Relaxed structures: 6H SiC(10-10) on Pmc21 AlGaN2(010) [wurtzite (10-10)]

1 cell of SiC(10-10) on 3 of AlGaN2(010), with [1-210] along [100]; the film is strained by +2.2% and +1.2% in the plane and −0.6% along its normal. The learned potential PET-MAD placed the film on the substrate, for up to three pairs of terminations. DFT then relaxed up to 6 Å on each side of the interface, with the rest of the substrate held and the rest of the film rigid, and the same atoms of each slab alone.

The interface (24 Al, 42 C, 24 Ga, 48 N and 42 Si atoms), relaxed in r2SCAN+rVV10:
180
Lattice="3.1415 0 0 0 15.2632 0 0 0 53.76" pbc="T T F"
N 0 1.965 7.413
N 0 7.053 7.413
N 0 12.14 7.413
Ga 3.141 0.17 7.627
Ga 3.141 5.258 7.627
Ga 3.141 10.345 7.627
Al 1.572 2.531 8.176
Al 1.572 7.619 8.176
Al 1.572 12.707 8.176
N 1.571 4.422 8.282
N 1.571 9.51 8.282
N 1.571 14.598 8.282
N 1.57 1.895 10.018
N 1.57 6.983 10.018
N 1.57 12.07 10.018
Al 1.571 0.012 10.102
Al 1.571 5.1 10.102
Al 1.571 10.187 10.102
Ga 3.141 2.53 10.945
N 3.141 4.499 10.927
Ga 3.141 7.618 10.945
N 3.141 9.587 10.927
Ga 3.141 12.706 10.945
N 3.141 14.674 10.927
Ga 0 0.002 12.785
N 0 1.963 12.814
Ga 0 5.09 12.785
N 0 7.051 12.814
Ga 0 10.178 12.785
N 0 12.139 12.814
Al 1.571 2.544 13.686
N 1.571 4.433 13.723
Al 1.571 7.632 13.686
N 1.571 9.52 13.723
Al 1.571 12.72 13.686
N 1.571 14.608 13.723
Al 1.571 0 15.489
N 1.571 1.889 15.451
Al 1.571 5.088 15.489
N 1.571 6.976 15.451
Al 1.571 10.176 15.489
N 1.571 12.064 15.451
Ga 0 2.546 16.39
N 0 4.507 16.36
Ga 0 7.634 16.39
N 0 9.595 16.36
Ga 0 12.722 16.39
N 0 14.683 16.36
Ga 0 0.002 18.22
N 0 1.963 18.249
Ga 0 5.09 18.22
N 0 7.051 18.249
Ga 0 10.178 18.22
N 0 12.139 18.249
Al 1.571 2.544 19.121
Al 1.571 7.632 19.121
Al 1.571 12.72 19.121
N 1.571 4.433 19.158
N 1.571 9.52 19.158
N 1.571 14.608 19.158
Al 1.571 0 20.924
N 1.571 1.889 20.886
Al 1.571 5.088 20.924
N 1.571 6.976 20.886
Al 1.571 10.176 20.924
N 1.571 12.064 20.886
Ga 0 2.546 21.825
N 0 4.507 21.796
Ga 0 7.634 21.825
N 0 9.595 21.796
Ga 0 12.722 21.825
N 0 14.683 21.796
N 0.085 7.019 23.639
Ga 0.065 10.208 23.627
Ga 3.059 0.01 23.693
N 3.049 1.956 23.708
Ga 0.023 5.058 23.657
N 0.004 12.169 23.661
Al 1.665 7.624 24.473
N 1.649 9.519 24.536
Al 1.567 12.764 24.539
Al 1.468 2.493 24.629
N 1.591 4.387 24.61
N 1.469 14.651 24.703
N 1.763 6.917 26.185
N 1.601 12.109 26.245
Al 1.677 5.046 26.346
Al 1.73 10.235 26.271
N 1.296 1.877 26.436
Al 1.292 15.257 26.535
Ga 0.2 7.614 27.08
N 0.191 9.575 27.126
N 0.098 4.429 27.308
Ga 3.104 12.704 27.305
Ga 2.847 2.419 27.5
N 2.807 14.714 27.564
Si 0.371 10.052 28.844
Si 0.345 5.149 28.888
C 0.423 6.953 28.906
C 0.462 11.843 28.91
C 2.387 1.795 29.434
Si 2.487 15.142 29.375
Si 2.005 7.541 29.734
C 1.974 9.397 29.677
C 0.844 14.518 30.331
Si 0.763 2.381 30.375
C 0.602 4.281 30.495
Si 0.671 12.613 30.507
Si 2.162 4.945 31.4
Si 2.119 10.092 31.413
C 2.21 11.995 31.427
C 2.121 6.843 31.455
C 0.711 1.794 32.207
Si 0.735 15.148 32.185
Si 0.565 7.515 32.29
C 0.56 9.428 32.266
Si 2.257 2.408 33.127
C 2.276 14.522 33.113
C 2.211 4.317 33.164
Si 2.218 12.612 33.171
Si 0.639 4.969 34.037
C 0.637 6.876 34.031
Si 0.638 10.059 34.025
C 0.638 11.965 34.032
Si 2.208 7.515 34.901
C 2.208 9.427 34.895
Si 2.21 15.146 34.944
C 2.211 1.796 34.95
Si 0.64 2.427 35.82
C 0.638 4.333 35.813
Si 0.639 12.601 35.808
C 0.639 14.507 35.814
Si 2.209 4.969 36.684
C 2.208 6.876 36.678
Si 2.209 10.059 36.672
C 2.209 11.965 36.679
Si 0.638 7.515 37.548
C 0.638 9.427 37.542
C 0.64 1.796 37.597
Si 0.64 15.146 37.591
Si 2.211 2.427 38.467
C 2.209 4.333 38.46
Si 2.209 12.601 38.455
C 2.209 14.507 38.461
Si 0.639 4.969 39.331
C 0.637 6.876 39.325
Si 0.638 10.059 39.319
C 0.638 11.965 39.326
C 2.211 1.796 40.244
Si 2.208 7.515 40.195
C 2.208 9.427 40.189
Si 2.21 15.146 40.238
Si 0.64 2.427 41.114
C 0.638 4.333 41.107
Si 0.639 12.601 41.102
C 0.639 14.507 41.108
Si 2.209 4.962 41.98
C 2.209 6.866 41.978
Si 2.21 10.062 41.964
C 2.208 11.966 41.967
Si 0.639 7.543 42.808
C 0.639 9.432 42.804
C 0.638 1.787 42.904
Si 0.639 15.126 42.895
Si 2.209 2.438 43.744
Si 2.209 12.601 43.748
C 2.209 14.5 43.746
C 2.208 4.334 43.751
C 0.638 6.832 44.649
C 0.637 11.935 44.597
Si 0.637 4.934 44.676
Si 0.639 10.053 44.651
Si 2.209 7.644 45.216
C 2.21 9.368 45.307
C 2.208 1.721 45.586
Si 2.209 15.075 45.602
Si 0.638 2.538 46.145
C 0.638 14.422 46.245
C 0.635 4.261 46.35
Si 0.633 12.64 46.383

The strained slab of 6H SiC(10-10) alone (42 C and 42 Si atoms), relaxed in r2SCAN+rVV10:
84
Lattice="3.1415 0 0 0 15.2632 0 0 0 30.72" pbc="T T F"
Si 0.679 5.017 6.555
C 0.679 11.917 6.56
C 0.68 6.806 6.686
Si 0.679 10.184 6.789
Si 2.25 7.468 7.332
C 2.25 9.373 7.343
C 2.25 1.74 7.59
Si 2.25 0.008 7.664
Si 0.679 2.415 8.266
C 0.679 4.308 8.328
Si 0.679 12.589 8.251
C 0.679 14.478 8.279
Si 2.25 4.978 9.169
C 2.25 6.882 9.179
Si 2.25 10.091 9.184
C 2.249 11.983 9.175
Si 0.679 7.513 10.034
C 0.68 9.435 10.025
C 0.679 1.826 10.115
Si 0.679 15.193 10.099
Si 2.249 12.62 10.947
Si 2.25 2.45 10.963
C 2.25 4.357 10.961
C 2.25 14.524 10.951
Si 0.679 4.99 11.829
C 0.678 6.897 11.823
Si 0.679 10.08 11.817
C 0.679 11.986 11.823
C 2.251 1.817 12.742
Si 2.249 7.536 12.693
C 2.249 9.448 12.687
Si 2.251 15.167 12.735
Si 0.68 2.448 13.612
C 0.679 4.354 13.605
Si 0.679 12.622 13.6
C 0.679 14.528 13.606
Si 2.25 4.99 14.476
C 2.249 6.897 14.47
Si 2.25 10.08 14.464
C 2.249 11.986 14.47
Si 0.678 7.536 15.34
C 0.678 9.448 15.334
C 0.68 1.817 15.389
Si 0.68 15.167 15.382
Si 2.25 12.622 16.247
Si 2.251 2.448 16.259
C 2.25 4.354 16.252
C 2.25 14.528 16.253
Si 0.679 4.99 17.123
C 0.678 6.897 17.117
Si 0.679 10.08 17.111
C 0.679 11.986 17.117
C 2.251 1.817 18.036
Si 2.249 7.536 17.987
C 2.249 9.448 17.981
Si 2.251 15.167 18.029
Si 0.68 2.448 18.905
C 0.679 4.354 18.899
Si 0.679 12.622 18.894
C 0.679 14.528 18.9
Si 2.249 4.983 19.771
C 2.25 6.887 19.769
Si 2.251 10.082 19.755
C 2.249 11.987 19.759
Si 0.68 7.564 20.599
C 0.679 9.453 20.596
C 0.679 1.808 20.696
Si 0.679 15.147 20.687
Si 2.25 2.459 21.536
C 2.249 4.355 21.542
Si 2.25 12.622 21.54
C 2.25 14.521 21.538
C 0.679 6.853 22.441
Si 0.68 10.073 22.442
C 0.678 11.956 22.389
Si 0.678 4.955 22.467
Si 2.249 7.664 23.008
C 2.251 9.389 23.099
C 2.249 1.742 23.378
Si 2.25 15.096 23.394
Si 0.679 2.559 23.936
C 0.679 14.443 24.036
C 0.676 4.282 24.142
Si 0.674 12.661 24.174

The interface (24 Al, 42 C, 24 Ga, 48 N and 42 Si atoms), relaxed in r2SCAN+rVV10:
180
Lattice="3.1415 0 0 0 15.2632 0 0 0 53.76" pbc="T T F"
N 0 1.965 7.354
N 0 7.053 7.354
N 0 12.14 7.354
Ga 3.141 0.17 7.568
Ga 3.141 5.258 7.568
Ga 3.141 10.345 7.568
Al 1.572 2.531 8.117
Al 1.572 7.619 8.117
Al 1.572 12.707 8.117
N 1.571 4.422 8.223
N 1.571 9.51 8.223
N 1.571 14.598 8.223
Al 1.571 0.012 10.043
N 1.57 1.895 9.959
Al 1.571 5.1 10.043
N 1.57 6.983 9.959
Al 1.571 10.187 10.043
N 1.57 12.07 9.959
Ga 3.141 2.53 10.886
N 3.141 4.499 10.868
Ga 3.141 7.618 10.886
N 3.141 9.587 10.868
Ga 3.141 12.706 10.886
N 3.141 14.674 10.868
Ga 0 0.002 12.726
Ga 0 5.09 12.726
Ga 0 10.178 12.726
N 0 1.963 12.755
N 0 7.051 12.755
N 0 12.139 12.755
Al 1.571 2.544 13.627
Al 1.571 7.632 13.627
Al 1.571 12.72 13.627
N 1.571 4.433 13.664
N 1.571 9.52 13.664
N 1.571 14.608 13.664
Al 1.571 0 15.429
N 1.571 1.889 15.392
Al 1.571 5.088 15.429
N 1.571 6.976 15.392
Al 1.571 10.176 15.429
N 1.571 12.064 15.392
Ga 0 2.546 16.331
N 0 4.507 16.301
Ga 0 7.634 16.331
N 0 9.595 16.301
Ga 0 12.722 16.331
N 0 14.683 16.301
Ga 0 0.002 18.161
N 0 1.963 18.19
Ga 0 5.09 18.161
N 0 7.051 18.19
Ga 0 10.178 18.161
N 0 12.139 18.19
Al 1.571 2.544 19.062
N 1.571 4.433 19.099
Al 1.571 7.632 19.062
N 1.571 9.52 19.099
Al 1.571 12.72 19.062
N 1.571 14.608 19.099
N 1.571 1.889 20.827
N 1.571 6.976 20.827
N 1.571 12.064 20.827
Al 1.571 0 20.865
Al 1.571 5.088 20.865
Al 1.571 10.176 20.865
N 0 4.507 21.737
N 0 9.595 21.737
N 0 14.683 21.737
Ga 0 2.546 21.766
Ga 0 7.634 21.766
Ga 0 12.722 21.766
Ga 3.095 10.19 23.528
Ga 0.061 0.061 23.63
N 0.031 6.969 23.569
N 3.113 12.168 23.556
N 3.134 1.998 23.713
Ga 3.118 5.019 23.703
N 1.52 9.451 24.348
Al 1.607 7.552 24.397
Al 1.546 12.803 24.358
N 1.663 14.687 24.635
Al 1.553 2.525 24.692
N 1.533 4.397 24.76
Al 1.43 10.171 26.029
N 1.454 12.032 25.983
N 1.719 6.875 26.117
Al 1.8 0.045 26.496
N 1.524 1.933 26.556
Al 1.507 5.061 26.614
N 2.986 9.582 26.848
Ga 3.034 12.663 26.881
Ga 0.149 7.593 27.016
N 0.333 14.572 27.353
Ga 3.021 2.494 27.709
N 2.992 4.569 27.774
Si 2.784 10.104 28.516
C 2.689 11.916 28.615
C 0.874 14.459 28.918
Si 1.014 7.609 29.206
C 1.192 9.469 29.305
Si 1.1 12.58 29.313
C 2.707 1.822 29.686
Si 2.76 5.011 29.656
Si 2.539 15.202 29.764
C 2.607 6.871 29.975
Si 1.129 2.455 30.586
C 1.164 4.363 30.55
Si 1.132 10.121 31.02
C 1.101 12.029 31.063
C 2.601 14.592 31.619
Si 2.643 7.529 31.734
C 2.693 9.443 31.804
Si 2.661 12.691 31.81
C 1.1 1.863 32.448
Si 1.117 5.006 32.444
Si 1.054 15.23 32.51
C 1.079 6.906 32.568
Si 2.67 2.486 33.361
C 2.681 4.391 33.35
Si 2.668 10.124 33.524
C 2.664 12.037 33.546
Si 1.091 7.58 34.328
C 1.091 9.487 34.334
Si 1.092 12.67 34.34
C 1.091 14.576 34.333
C 2.66 1.856 35.198
Si 2.661 5.039 35.192
C 2.661 6.945 35.199
Si 2.661 15.212 35.204
Si 1.09 2.495 36.068
C 1.09 4.407 36.062
Si 1.092 10.126 36.111
C 1.092 12.039 36.117
Si 2.662 7.58 36.975
C 2.662 9.487 36.981
Si 2.663 12.67 36.987
C 2.661 14.576 36.98
C 1.089 1.856 37.845
Si 1.09 5.039 37.839
C 1.09 6.945 37.846
Si 1.091 15.212 37.851
Si 2.66 2.495 38.715
C 2.66 4.407 38.709
Si 2.663 10.126 38.758
C 2.663 12.039 38.764
Si 1.091 7.58 39.622
C 1.091 9.487 39.628
Si 1.092 12.67 39.634
C 1.091 14.576 39.627
C 2.66 1.856 40.492
Si 2.661 5.039 40.486
C 2.661 6.945 40.493
Si 2.661 15.212 40.498
Si 1.09 2.511 41.35
C 1.09 4.4 41.343
Si 1.092 10.097 41.416
C 1.09 12.033 41.419
Si 2.661 12.659 42.247
Si 2.662 7.577 42.288
C 2.662 9.493 42.262
C 2.66 14.564 42.285
Si 1.09 5.052 43.133
C 1.09 6.938 43.123
Si 1.089 15.217 43.121
C 1.089 1.837 43.153
Si 2.661 2.531 43.969
C 2.66 4.391 43.966
Si 2.66 10.068 44.123
C 2.66 12.021 44.067
C 1.088 9.451 44.795
Si 1.09 12.68 44.774
C 1.087 14.541 44.93
Si 1.088 7.63 45.037
C 2.658 6.877 45.624
C 2.66 1.76 45.849
Si 2.661 5.069 45.844
Si 2.658 15.165 45.769
Si 1.09 2.604 46.411
C 1.091 4.319 46.446

The strained slab of 6H SiC(10-10) alone (42 C and 42 Si atoms), relaxed in r2SCAN+rVV10:
84
Lattice="3.1415 0 0 0 15.2632 0 0 0 32" pbc="T T F"
Si 2.663 10.245 6.956
C 2.663 11.965 6.954
C 1.092 9.41 7.545
Si 1.092 12.721 7.584
Si 1.092 7.56 7.744
C 1.092 14.544 7.75
Si 2.663 0.022 8.352
C 2.662 6.837 8.42
C 2.663 1.889 8.561
Si 2.663 4.921 8.598
Si 1.093 2.458 9.308
C 1.092 4.371 9.394
Si 1.093 10.174 9.411
C 1.093 12.043 9.441
C 2.663 9.467 10.236
Si 2.663 7.576 10.27
Si 2.664 12.702 10.275
C 2.663 14.596 10.263
C 1.092 1.865 11.144
C 1.092 6.93 11.125
Si 1.093 15.22 11.115
Si 1.092 5.029 11.173
Si 2.663 2.472 11.998
C 2.663 4.399 12.01
Si 2.664 10.14 12.049
C 2.664 12.038 12.063
Si 1.093 7.584 12.915
C 1.093 9.49 12.921
Si 1.094 12.674 12.927
C 1.093 14.58 12.92
C 2.662 1.859 13.785
Si 2.663 5.043 13.779
C 2.663 6.948 13.786
Si 2.663 15.216 13.791
C 1.092 4.411 14.649
Si 1.092 2.499 14.655
Si 1.094 10.13 14.698
C 1.094 12.042 14.704
Si 2.663 7.584 15.562
C 2.664 9.49 15.568
Si 2.665 12.674 15.574
C 2.663 14.58 15.567
C 1.091 1.859 16.432
Si 1.092 5.043 16.426
C 1.092 6.948 16.433
Si 1.093 15.216 16.438
Si 2.662 2.499 17.302
C 2.663 4.411 17.296
Si 2.664 10.13 17.345
C 2.665 12.042 17.351
Si 1.093 7.584 18.209
C 1.093 9.49 18.215
Si 1.094 12.674 18.221
C 1.093 14.58 18.214
C 2.662 1.859 19.079
Si 2.663 5.043 19.073
C 2.663 6.948 19.08
Si 2.663 15.216 19.085
Si 1.092 2.515 19.937
C 1.092 4.404 19.93
Si 1.094 10.1 20.003
C 1.092 12.037 20.006
C 2.664 9.497 20.849
Si 2.663 12.663 20.834
Si 2.664 7.581 20.875
C 2.662 14.568 20.872
C 1.091 1.841 21.74
Si 1.092 5.056 21.72
C 1.092 6.942 21.709
Si 1.091 15.221 21.708
Si 2.663 2.534 22.556
C 2.662 4.395 22.552
Si 2.662 10.072 22.71
C 2.662 12.025 22.654
C 1.09 9.455 23.382
Si 1.092 12.684 23.361
C 1.089 14.545 23.517
Si 1.09 7.633 23.624
C 2.66 6.88 24.211
C 2.662 1.764 24.436
Si 2.663 5.073 24.431
Si 2.66 15.169 24.356
Si 1.092 2.608 24.998
C 1.093 4.323 25.033
